Relaxed surfaces of Nb2TiSe (P4/nmm)

Miller indices refer to the conventional cell with roughly a = 3.3 Å, c = 13.4 Å. A slab's termination, or an adsorbate's site, needn't be the most stable one. Unless it was free, the lattice is the bulk crystal's, which may come from another functional.

A (001) slab (4 Nb, 2 Se and 2 Ti atoms), relaxed in r2SCAN:
8
Lattice="3.3496 0 0 0 3.3496 0 0 0 25.109" pbc="T T F"
Se 2.512 2.512 7.388
Ti 0.837 0.837 8.468
Nb 2.512 2.512 10.147
Nb 0.837 0.837 11.735
Nb 2.512 2.512 13.374
Nb 0.837 0.837 14.962
Ti 2.512 2.512 16.641
Se 0.837 0.837 17.721
